Relaxed crystal structures

LaInAsN (P63mc), relaxed in HSE06:
{"group": "P6_3mc", "cell": {"a": 4.127, "c": 12.277}, "sites": [["La", "2b", "1/3", "2/3", 0.324], ["In", "2a", 0, 0, 0.1043], ["As", "2b", "1/3", "2/3", 0.0142], ["N", "2a", 0, 0, 0.2763]]}

LaInBiN (P63mc), relaxed in HSE06:
{"group": "P6_3mc", "cell": {"a": 4.3, "c": 13.029}, "sites": [["La", "2b", "1/3", "2/3", 0.304], ["In", "2a", 0, 0, 0.1093], ["Bi", "2b", "1/3", "2/3", 0.0052], ["N", "2a", 0, 0, 0.2723]]}

La2BiInN2 (R3m), relaxed in HSE06:
{"group": "R3m", "cell": {"a": 4.334, "c": 27.181}, "sites": [["Bi", "3a", 0, 0, 0.6667], ["In", "3a", 0, 0, 0.0499], ["N", "3a", 0, 0, 0.132], ["La", "3a", 0, 0, 0.7996], ["N", "3a", 0, 0, 0.8834], ["La", "3a", 0, 0, 0.2316]]}

La2BiInN2 (P63mc), relaxed in HSE06:
{"group": "P6_3mc", "cell": {"a": 4.187, "c": 19.514}, "sites": [["Bi", "2b", "1/3", "2/3", 0], ["In", "2b", "2/3", "1/3", 0.0739], ["N", "2b", "2/3", "1/3", 0.183], ["La", "2b", "1/3", "2/3", 0.2077], ["N", "2b", "1/3", "2/3", 0.3312], ["La", "2a", 0, 0, 0.3682]]}

La2InAsN2 (P63mc), relaxed in HSE06:
{"group": "P6_3mc", "cell": {"a": 4.068, "c": 18.816}, "sites": [["As", "2b", "1/3", "2/3", 0], ["In", "2b", "2/3", "1/3", 0.0611], ["N", "2b", "2/3", "1/3", 0.1738], ["La", "2b", "1/3", "2/3", 0.2058], ["N", "2b", "1/3", "2/3", 0.334], ["La", "2a", 0, 0, 0.3772]]}

La2InSbN2 (R3m), relaxed in HSE06:
{"group": "R3m", "cell": {"a": 4.28, "c": 27.147}, "sites": [["Sb", "3a", 0, 0, 0.6667], ["In", "3a", 0, 0, 0.0467], ["N", "3a", 0, 0, 0.1278], ["La", "3a", 0, 0, 0.7994], ["N", "3a", 0, 0, 0.8842], ["La", "3a", 0, 0, 0.2352]]}

NdInSbN (P63mc), relaxed in HSE06:
{"group": "P6_3mc", "cell": {"a": 4.203, "c": 12.767}, "sites": [["Nd", "2b", "1/3", "2/3", 0.305], ["In", "2a", 0, 0, 0.1024], ["Sb", "2b", "1/3", "2/3", -0.0008], ["N", "2a", 0, 0, 0.2682]]}

LaInSbN (P3m1), relaxed in HSE06:
{"group": "P3m1", "cell": {"a": 4.22, "c": 6.547}, "sites": [["Sb", "1b", "1/3", "2/3", 0], ["In", "1a", 0, 0, 0.2033], ["N", "1a", 0, 0, 0.5291], ["La", "1c", "2/3", "1/3", 0.6174]]}

LaInSbN (R3m), relaxed in r2SCAN:
{"group": "R3m", "cell": {"a": 4.276, "c": 19.184}, "sites": [["Sb", "3a", 0, 0, 0.6667], ["In", "3a", 0, 0, 0.0672], ["N", "3a", 0, 0, 0.1775], ["La", "3a", 0, 0, 0.869]]}

LaInBiN (R3m), relaxed in HSE06:
{"group": "R3m", "cell": {"a": 4.309, "c": 19.381}, "sites": [["Bi", "3a", 0, 0, 0.6667], ["In", "3a", 0, 0, 0.0705], ["N", "3a", 0, 0, 0.1796], ["La", "3a", 0, 0, 0.8684]]}
